Relaxed structures from a DFT study of O at the asymmetric 104° grain boundary (2 -3 5)/(-1 0 -1) in MnP-type NiSi

They can include metastable forms and reference structures, such as a clean host or a free molecule. Learned potentials proposed many of the starting structures, and made any amorphous part.

A form of the boundary (Ni158O8Si158), relaxed in r2SCAN:
324
Lattice="8.2657 0 0.0085 -1.4951 15.2944 -0.009 -1.5351 7.4233 30.7079" pbc="T T T"
Si 2.769 13.964 0.033
Si 3.814 9.485 0.319
Ni 6.953 11.558 0.349
Ni 2.882 11.6 0.385
Si -0.282 15.297 0.51
Ni 0.705 13.205 0.614
Ni 4.884 13.27 0.64
Si 1.865 3.719 0.828
Si 0.902 8.225 0.807
Ni 0.938 5.841 0.879
Ni 5.03 5.779 0.872
Si 0.82 10.848 0.893
Ni 7.118 7.433 1.271
Ni 3.016 7.486 1.268
Si 7.311 2.388 1.375
Si 7.136 5.04 1.366
Si 6.225 9.561 1.405
Ni 1.762 15.273 1.703
Ni 5.956 15.334 1.737
Ni 5.251 1.631 1.949
Si 4.271 3.721 1.874
Si -1.329 13.251 1.851
Ni 1.172 1.71 1.972
Si 3.884 14.577 2.329
Si 4.124 11.935 2.394
Si 5.096 7.443 2.463
Ni 0.018 9.53 2.598
Ni 4.208 9.565 2.617
Si 2.157 6.193 2.929
Ni 2.038 11.168 2.926
Si 1.075 13.286 2.898
Ni 6.236 11.229 2.953
Ni 6.316 3.716 3.054
Ni 2.243 3.821 3.07
Si 2.163 8.821 3.139
Si 3.199 1.678 3.158
Ni 0.083 5.436 3.347
Ni 4.279 5.425 3.365
Si 0.198 3.087 3.61
Si -0.757 7.566 3.583
Si -1.118 15.653 3.744
Ni 3.124 13.209 4.061
Ni -0.936 13.321 4.142
Si 5.612 1.667 4.235
Si 0.007 11.199 4.158
Ni 5.082 14.884 4.274
Ni 1.003 14.952 4.442
Si 6.295 5.407 4.527
Ni 5.517 7.572 4.746
Si 5.439 9.96 4.714
Si 5.275 12.571 4.748
Ni 1.324 7.489 4.761
Si 3.442 4.107 5.069
Si 3.444 6.759 5.114
Ni 7.619 1.883 5.227
Ni -0.727 9.186 5.232
Si 2.43 11.192 5.241
Ni 3.406 9.086 5.278
Ni 3.601 1.741 5.381
Si 3.175 14.879 5.532
Si 0.337 5.491 5.64
Ni 1.372 3.447 5.654
Ni 5.52 3.425 5.666
Si 0.013 16.506 5.863
Si 0.426 13.396 6.133
Ni 0.366 11.172 6.413
Ni 4.479 11.169 6.416
Si 1.434 9.141 6.526
Ni 2.427 5.475 6.679
Ni 2.608 12.894 6.716
Ni 6.514 5.543 6.755
Si 7.585 3.497 6.856
Si 6.735 7.839 6.91
O -1.225 16.168 6.916
Ni 0.631 7.133 7.145
Ni 4.593 7.114 7.061
Si 6.547 10.42 7.081
Ni 1.767 15.22 7.154
Si 4.48 1.871 7.42
Si 4.451 4.555 7.38
O 5.669 14.055 7.551
O -0.026 14.169 7.577
Si 4.041 9.343 7.842
O 4.492 16.563 7.778
Si 5.315 12.523 8.028
Si 1.792 3.759 8.091
Si -1.378 15.017 8.077
Si 2.842 6.862 8.378
Si 1.28 11.038 8.47
Si 7.102 5.045 8.894
Ni 2.037 8.92 8.919
Ni 6.112 8.869 8.887
Ni -0.897 11.58 8.883
Ni 3.393 11.761 8.882
Si 2.56 13.944 8.937
Ni -0.166 3.113 9.087
Ni 3.726 3.095 9.075
Si -0.063 7.934 9.076
Ni 0.979 5.734 9.18
Ni 5.018 5.768 9.193
Si 4.924 16.859 9.348
Ni -1.436 15.833 10.164
Ni 1.337 12.459 10.299
Ni 2.971 15.911 10.257
Si 0.851 16.988 10.27
Ni 4.2 9.676 10.372
Ni 0.193 9.775 10.407
Ni 5.421 12.524 10.366
Si -0.784 13.368 10.394
Ni 5.893 3.635 10.455
Ni 1.716 3.788 10.562
Ni 2.951 6.737 10.601
Ni 7.105 6.651 10.558
Si 6.322 10.463 10.598
Ni 0.8 14.853 10.603
Si 5.069 7.584 10.651
Si 3.826 4.623 10.766
Si 4.88 14.79 10.883
Si 2.173 8.841 11.224
Si 3.395 11.758 11.155
Si -1.841 18.023 11.304
Si 0.885 5.823 11.389
Si 2.471 14.106 11.831
Si 3.794 17.259 11.898
Si -0.189 8.104 12.029
Si 1.081 11.062 12.047
Si 6.76 4.996 12.078
Si 6.47 12.302 12.505
Si -0.422 15.418 12.462
Si 2.582 3.19 12.609
Si 5.151 9.291 12.595
Ni 0.318 13.229 12.634
Ni 1.734 16.284 12.631
Ni 5.798 16.258 12.649
Si 3.908 6.302 12.698
Ni 4.417 13.247 12.671
Ni 4.703 4.119 12.821
Ni 6.014 7.183 12.834
Ni -0.99 10.151 12.766
Ni 3.114 10.177 12.841
Ni 0.522 4.134 12.896
Ni 1.839 7.241 12.892
Ni -1.682 14.12 14.035
Ni 2.41 14.139 14.107
Ni -0.293 17.183 14.066
Ni 3.802 17.222 14.146
Ni 2.625 5.028 14.228
Ni 5.274 11.066 14.17
Ni 6.687 5.03 14.313
Ni -0.218 8.082 14.313
Ni 3.973 8.063 14.258
Ni 1.082 11.094 14.264
Si 3.212 11.988 14.327
Si 4.531 15.044 14.256
Si 5.912 18.106 14.297
Si 0.556 5.923 14.452
Si 1.906 8.958 14.491
Si 0.343 13.25 14.89
Si 1.719 16.284 14.884
Si -0.97 10.192 15.039
Si 4.627 4.096 15.07
Si 5.996 7.172 15.099
Si -0.729 15.531 15.614
Si 0.64 18.607 15.643
Si 6.237 12.511 15.674
Si 3.548 6.419 15.829
Si 4.924 9.453 15.823
Si 3.361 13.745 16.222
Si 4.711 16.78 16.261
Si -0.645 4.597 16.416
Si 2.055 10.714 16.386
Ni 4.185 11.609 16.449
Ni 5.485 14.621 16.4
Ni -1.42 17.673 16.4
Si 0.736 7.659 16.457
Ni -0.007 11.636 16.543
Ni 1.294 14.64 16.456
Ni 2.642 17.675 16.485
Ni 1.465 5.481 16.567
Ni 5.56 5.52 16.647
Ni 2.857 8.564 16.606
Ni 6.949 8.583 16.678
Ni 3.428 15.462 17.822
Ni 4.745 18.569 17.817
Ni 2.153 12.526 17.872
Ni 6.257 12.551 17.947
Ni -0.747 15.52 17.879
Ni 0.564 18.584 17.892
Ni 0.85 9.456 18.043
Si 1.359 16.401 18.016
Ni -0.53 6.445 18.064
Ni 3.533 6.418 18.082
Ni 4.949 9.473 18.079
Si 0.116 13.412 18.118
Si 2.685 19.512 18.105
Si -1.203 10.401 18.208
Si 5.689 7.285 18.251
Si -1.493 17.706 18.635
Si 4.186 11.641 18.666
Si 5.456 14.599 18.684
Si 1.473 5.444 18.815
Si 2.796 8.597 18.882
Si 4.382 16.88 19.324
Si 5.613 19.974 19.4
Si 3.094 13.862 19.489
Si 1.872 10.945 19.558
Si 0.387 7.913 19.83
Si 1.441 18.079 19.948
Ni 4.467 7.85 20.11
Si -1.055 12.24 20.115
Si 0.198 15.119 20.062
Ni 2.316 15.966 20.112
Ni -1.838 16.052 20.155
Ni 3.551 18.915 20.151
Si 6.051 9.334 20.32
Ni -0.154 10.178 20.347
Ni 5.074 12.928 20.307
Ni 1.067 13.027 20.341
Ni -0.626 19.068 20.258
Si 4.416 5.715 20.443
Ni 3.93 10.244 20.414
Ni 2.296 6.792 20.456
Ni 6.703 6.87 20.549
Si 0.343 5.844 21.365
Ni 0.249 16.935 21.52
Ni 4.288 16.968 21.533
Si 5.33 14.769 21.637
Ni 1.541 19.608 21.638
Ni 5.433 19.59 21.626
Si 2.707 8.758 21.776
Ni 1.874 10.942 21.831
Ni 6.164 11.123 21.83
Ni -0.845 13.834 21.826
Ni 3.23 13.783 21.794
Si -1.835 17.658 21.819
Si 3.987 11.665 22.243
Si 2.425 15.841 22.335
Si 6.645 7.686 22.636
Si 3.475 18.943 22.622
Si -0.048 10.18 22.685
O 0.775 6.14 22.935
Si 1.226 13.36 22.871
O 5.293 8.534 23.136
O -0.402 8.648 23.162
Si 0.816 18.148 23.333
Si 0.787 20.831 23.294
Ni 3.5 7.483 23.559
Si -1.28 12.283 23.632
Ni 4.636 15.57 23.568
Ni 0.674 15.589 23.652
O 6.492 6.535 23.797
Si -1.468 14.863 23.803
Si -2.318 19.206 23.857
Ni 2.659 9.809 23.997
Ni -1.247 17.16 23.958
Ni 2.84 17.228 24.034
Si 3.833 13.562 24.187
Ni 0.788 11.534 24.297
Ni 4.901 11.531 24.3
Si 4.841 9.307 24.58
Si 5.254 6.196 24.85
Ni -0.253 19.278 25.047
Si 4.93 17.212 25.073
Ni 3.895 19.255 25.059
Si 2.092 7.823 25.181
Ni 1.666 20.962 25.332
Ni 1.862 13.616 25.435
Si 2.837 11.51 25.472
Ni 5.994 13.517 25.481
Ni -2.352 20.82 25.486
Si 1.823 15.943 25.599
Si 1.825 18.596 25.644
Si -0.008 10.132 25.965
Si -0.172 12.743 25.999
Ni -0.25 15.13 25.967
Ni 3.943 15.213 25.952
Si -1.028 17.296 26.186
Ni 4.264 7.751 26.271
Ni 0.185 7.819 26.439
Si -0.345 21.036 26.479
Ni 6.203 9.381 26.571
Si 5.26 11.504 26.555
Ni 2.143 9.494 26.652
Si 6.385 7.05 26.969
Si 6.024 15.137 27.13
Si 5.069 19.615 27.104
Ni 0.988 17.277 27.348
Ni 5.184 17.267 27.366
Si 3.104 13.882 27.574
Ni 3.024 18.882 27.643
Si 2.068 21.025 27.555
Ni -1.049 18.987 27.659
Si 4.192 9.417 27.815
Ni -0.969 11.473 27.76
Ni 3.229 11.535 27.787
Si 3.11 16.509 27.784
Ni 1.059 13.138 28.097
Ni 5.249 13.173 28.115
Si 0.171 15.26 28.25
Si 1.143 10.767 28.319
Si 1.383 8.126 28.384
Ni 4.095 20.993 28.741
Si 0.996 18.982 28.839
Ni 0.016 21.072 28.764
Si -1.669 9.452 28.853
Ni -0.689 7.369 28.976
Ni 3.505 7.43 29.01
Si -0.958 13.142 29.308
Si -1.869 17.663 29.347
Si -2.044 20.315 29.338
Ni 2.251 15.217 29.445
Ni -1.851 15.27 29.442
Si 4.447 11.855 29.82
Ni 0.238 16.924 29.841
Ni 4.329 16.862 29.834
Si 4.365 14.478 29.906
Si 3.402 18.984 29.885
Ni 0.383 9.432 30.073
Ni 4.562 9.498 30.099
Si 5.549 7.406 30.203
Ni 2.385 11.103 30.328
Ni -1.686 11.145 30.364
Si 1.453 13.217 30.395
Si 2.498 8.739 30.68

A form of the boundary (Ni158O8Si158), relaxed in r2SCAN:
324
Lattice="8.2657 0 0.0015 -1.4951 15.2944 0.006 -1.8226 7.4211 30.6719" pbc="T T T"
Si 2.751 13.961 0.014
Si 3.806 9.489 0.299
Ni 6.927 11.565 0.321
Ni 2.864 11.596 0.354
Si -0.282 15.298 0.507
Ni 0.688 13.201 0.599
Ni 4.873 13.266 0.63
Si 0.904 8.216 0.8
Si 1.879 3.703 0.879
Ni 0.95 5.83 0.904
Ni 5.039 5.779 0.875
Si 0.796 10.845 0.869
Ni 7.122 7.433 1.261
Ni 3.015 7.481 1.269
Si 7.335 2.399 1.404
Si 7.151 5.042 1.383
Si 6.217 9.558 1.371
Ni 1.768 15.265 1.693
Ni 5.961 15.331 1.757
Si 4.306 3.724 1.901
Si -1.333 13.244 1.857
Ni 5.282 1.633 1.97
Ni 1.176 1.694 2.002
Si 3.879 14.57 2.319
Si 5.104 7.451 2.439
Si 4.092 11.931 2.362
Ni 0.004 9.514 2.574
Ni 4.193 9.553 2.592
Si 2.165 6.149 2.928
Ni 2.033 11.152 2.897
Ni 6.215 11.229 2.908
Si 1.086 13.26 2.872
Si 3.236 1.661 3.143
Ni 6.364 3.722 3.07
Ni 2.253 3.756 3.136
Si 2.147 8.801 3.129
Ni 0.099 5.385 3.382
Ni 4.308 5.432 3.374
Si -0.738 7.538 3.573
Si 0.19 3.006 3.75
Si -1.05 15.654 3.772
Si -0.004 11.175 4.119
Ni 3.128 13.24 4.074
Ni -0.913 13.296 4.152
Si 5.672 1.72 4.264
Ni 5.137 14.897 4.256
Ni 1.075 14.963 4.325
Si 6.33 5.423 4.562
Si 5.25 12.534 4.649
Ni 5.511 7.588 4.704
Si 5.436 9.94 4.669
Ni 1.33 7.457 4.756
Si 3.486 4.087 5.077
Si 3.455 6.794 5.054
Ni -0.733 9.164 5.228
Si 2.379 11.217 5.201
Ni 3.631 1.794 5.318
Ni 3.382 9.12 5.27
Ni 7.694 1.638 5.514
Ni 5.632 3.494 5.619
Si 3.1 14.953 5.591
Si 0.366 5.421 5.658
Ni 1.431 3.327 5.809
Si 0.138 16.35 5.988
Si 0.328 13.697 6.298
Ni 4.432 11.172 6.363
Ni 0.297 11.302 6.395
Si 1.358 9.2 6.471
Si 5.58 14.844 6.481
Ni 2.41 5.563 6.601
Ni 6.492 12.769 6.582
Ni 2.438 12.901 6.71
Ni 6.607 5.484 6.845
Si 7.636 3.409 6.907
Si 6.715 7.831 6.888
Ni 4.577 7.155 7.027
Ni 0.603 7.16 7.116
Si 6.501 10.41 7.11
O 0.141 15.164 7.148
Si 4.479 4.769 7.208
Si 3.995 9.335 7.792
Ni 3.647 14.901 7.788
Si 4.642 12.767 7.958
O 3.654 3.456 8.068
Si 1.896 3.883 8.101
Si 5.697 16.559 8.181
O 4.001 16.88 8.152
Si 2.78 6.885 8.347
Si 1.042 11.024 8.513
Ni 5.932 14.358 8.736
Ni -0.984 11.833 8.835
Ni 6.008 8.77 8.878
Ni 1.956 8.968 8.871
Ni 3.21 11.359 8.888
Si 2.258 13.564 8.856
Ni 0.04 2.972 9.043
Si -0.12 7.912 9.047
Si 7.008 4.843 9.071
Ni 5.03 5.917 9.145
Si 4.499 2.432 9.155
Ni 0.873 5.731 9.164
O 1.65 16.738 9.285
Ni 0.018 9.787 10.35
Ni 5.26 12.559 10.305
Si -0.841 13.686 10.343
Ni 2.662 15.375 10.294
Ni -1.506 15.984 10.345
Ni 4.1 9.613 10.396
Ni 1.104 12.514 10.364
Ni 5.628 3.691 10.546
Si 6.183 10.531 10.473
Si 0.475 16.961 10.488
Ni 1.615 3.875 10.593
Ni 7.034 6.687 10.551
Ni 2.84 6.783 10.57
Si 3.683 4.697 10.75
Si 4.98 7.577 10.711
Si 4.745 14.803 10.825
Si 3.27 11.726 11.136
Si 2.019 8.862 11.19
Si -0.619 2.787 11.255
Si 0.756 5.867 11.395
Si 3.653 17.082 11.734
Si 2.169 13.968 11.851
Si -0.321 8.142 12.037
Si 0.923 11.042 12.038
Si 6.622 5.033 12.086
Si 6.263 12.311 12.402
Si -0.566 15.396 12.361
Ni 1.555 16.278 12.549
Si 2.469 3.208 12.582
Si 5.027 9.309 12.566
Ni 0.09 13.206 12.614
Ni 4.242 13.246 12.644
Ni 5.616 16.267 12.637
Si 3.782 6.334 12.71
Ni -1.136 10.199 12.738
Ni 4.543 4.169 12.838
Ni 5.901 7.195 12.847
Ni 2.961 10.169 12.82
Ni 0.372 4.136 12.866
Ni 1.716 7.281 12.882
Ni -1.854 14.111 14.002
Ni -0.456 17.18 14.019
Ni 5.118 11.07 14.134
Ni 2.234 14.143 14.083
Ni 3.615 17.212 14.054
Ni 2.49 5.042 14.216
Si 4.361 15.048 14.213
Si 5.733 18.108 14.24
Ni 6.562 5.051 14.318
Ni -0.355 8.094 14.312
Ni 3.838 8.095 14.257
Ni 0.922 11.107 14.256
Si 3.058 11.997 14.293
Si 0.432 5.928 14.462
Si 1.76 8.973 14.489
Si 1.55 16.297 14.841
Si 0.161 13.25 14.87
Si -1.122 10.213 15.02
Si 4.501 4.108 15.065
Si 5.857 7.189 15.113
Si 6.076 12.516 15.649
Si -0.903 15.539 15.556
Si 0.452 18.62 15.604
Si 3.404 6.431 15.828
Si 4.793 9.478 15.8
Si 3.193 13.755 16.18
Si 4.522 16.8 16.208
Si -0.779 4.62 16.429
Si 1.896 10.731 16.377
Ni 4.032 11.621 16.413
Ni 1.116 14.633 16.412
Ni 5.309 14.634 16.357
Ni -1.608 17.677 16.351
Si 0.593 7.68 16.456
Ni -0.164 11.659 16.535
Ni 2.464 17.686 16.453
Ni 1.339 5.516 16.615
Ni 5.41 5.548 16.65
Ni 2.72 8.585 16.586
Ni 6.807 8.617 16.667
Ni 1.993 12.559 17.849
Ni 3.238 15.447 17.787
Ni -0.947 15.533 17.822
Ni 0.411 18.559 17.831
Ni 4.581 18.592 17.803
Ni 6.089 12.53 17.931
Ni -0.662 6.462 18.032
Ni 0.712 9.482 18.025
Si 1.172 16.394 17.959
Ni 3.399 6.45 18.121
Ni 4.864 9.522 18.055
Si -0.073 13.419 18.103
Si 2.485 19.52 18.087
Si 5.52 7.332 18.308
Si -1.309 10.417 18.267
Si 4.03 11.686 18.631
Si 5.275 14.586 18.632
Si -1.669 17.695 18.583
Si 2.784 8.76 18.818
Si 1.301 5.646 18.935
Si 4.197 16.861 19.274
Si 5.572 19.941 19.414
Si 1.684 11.003 19.533
Si 2.935 13.866 19.479
Si 0.209 7.925 19.844
Si 1.271 18.031 19.919
Si -0.026 15.151 19.958
Ni 2.114 15.945 20.1
Ni -2.08 16.041 20.118
Ni 3.339 18.853 20.076
Ni -0.675 19.037 20.123
Si 4.479 5.767 20.181
Si -1.23 12.197 20.196
Ni 6.459 6.744 20.324
Si 5.795 9.042 20.326
Ni 3.85 10.214 20.305
Ni 4.936 12.941 20.32
Ni 0.854 13.115 20.273
Ni 2.291 7.353 20.375
Ni -0.307 10.169 20.364
O 3.304 5.99 21.384
Ni -0.076 16.811 21.524
Ni 4.08 16.997 21.505
Si 0.455 20.296 21.514
Si 5.074 14.816 21.623
Si -2.055 17.885 21.598
Ni 4.913 19.756 21.626
Si 2.696 9.164 21.813
Ni 5.938 10.895 21.834
Ni 1.744 11.369 21.781
Ni 2.998 13.76 21.798
Ni -1.054 13.958 21.791
Ni -0.978 8.37 21.933
Si 3.912 11.704 22.156
Si 2.174 15.843 22.322
O 0.953 5.848 22.517
Si -0.743 6.169 22.488
Si 3.057 18.845 22.568
O 1.3 19.272 22.601
Si 0.311 9.962 22.711
Ni 1.307 7.828 22.881
Si 0.959 13.393 22.877
O 4.813 7.565 23.522
Si 0.474 17.959 23.461
Si -1.547 12.318 23.56
Ni 0.376 15.573 23.642
Ni 4.351 15.568 23.554
Si -1.761 14.897 23.781
Ni -1.653 17.244 23.824
Si -2.682 19.319 23.762
Ni 2.516 9.827 23.959
Ni -1.538 9.959 24.088
Ni 2.544 17.165 24.068
Si -0.626 7.884 24.188
Si 3.596 13.528 24.198
Ni 4.657 11.427 24.274
Ni 0.522 11.556 24.306
Si 4.626 9.032 24.371
Si 4.816 6.378 24.681
Ni 3.523 19.401 24.86
Si 4.588 17.307 25.011
Si 1.854 7.775 25.078
Ni -0.678 19.234 25.05
Ni -2.74 21.09 25.156
Ni 1.572 13.609 25.399
Ni 5.687 13.564 25.441
Ni 1.322 20.934 25.351
Si 2.574 11.511 25.468
Si 1.499 15.934 25.615
Si 1.468 18.641 25.592
Ni 3.624 15.271 25.913
Si -0.297 10.194 26.02
Si -0.482 12.788 26.001
Ni -0.558 15.14 25.965
Si -1.376 17.305 26.107
Ni 3.879 7.766 26.344
Ni -0.183 7.831 26.413
Si -0.718 21.008 26.405
Ni 5.866 9.432 26.517
Si 4.958 11.553 26.55
Ni 1.826 9.488 26.595
Si 6.004 7.074 26.897
Si 4.764 19.722 26.919
Si 5.692 15.19 27.096
Ni 0.645 17.296 27.295
Ni 4.855 17.343 27.287
Si 2.807 13.927 27.54
Ni 2.701 18.972 27.533
Si 1.717 21.067 27.526
Ni -1.41 19.006 27.599
Si 2.789 16.579 27.741
Si 3.868 9.468 27.797
Ni -1.261 11.499 27.761
Ni 2.921 11.576 27.773
Ni 0.761 13.176 28.077
Ni 4.95 13.214 28.096
Si -0.151 15.277 28.23
Si 0.861 10.797 28.307
Si 1.075 8.158 28.35
Ni 3.778 21.034 28.667
Ni -0.329 21.095 28.699
Si 6.287 9.484 28.812
Si 0.648 19.004 28.768
Ni -1.007 7.397 28.912
Ni 3.186 7.463 28.976
Si -1.264 13.17 29.298
Si -2.197 17.686 29.286
Si -2.381 20.33 29.265
Ni 1.939 15.247 29.4
Ni -2.168 15.295 29.408
Si 4.158 11.883 29.8
Ni -0.085 16.949 29.794
Ni 4.003 16.898 29.765
Si 3.075 19.026 29.79
Si 4.05 14.512 29.869
Ni 0.081 9.462 30.039
Ni 4.266 9.528 30.07
Si 5.236 7.43 30.162
Ni 2.09 11.132 30.316
Ni -1.973 11.163 30.348
Si 1.148 13.239 30.37
Si 2.203 8.767 30.655
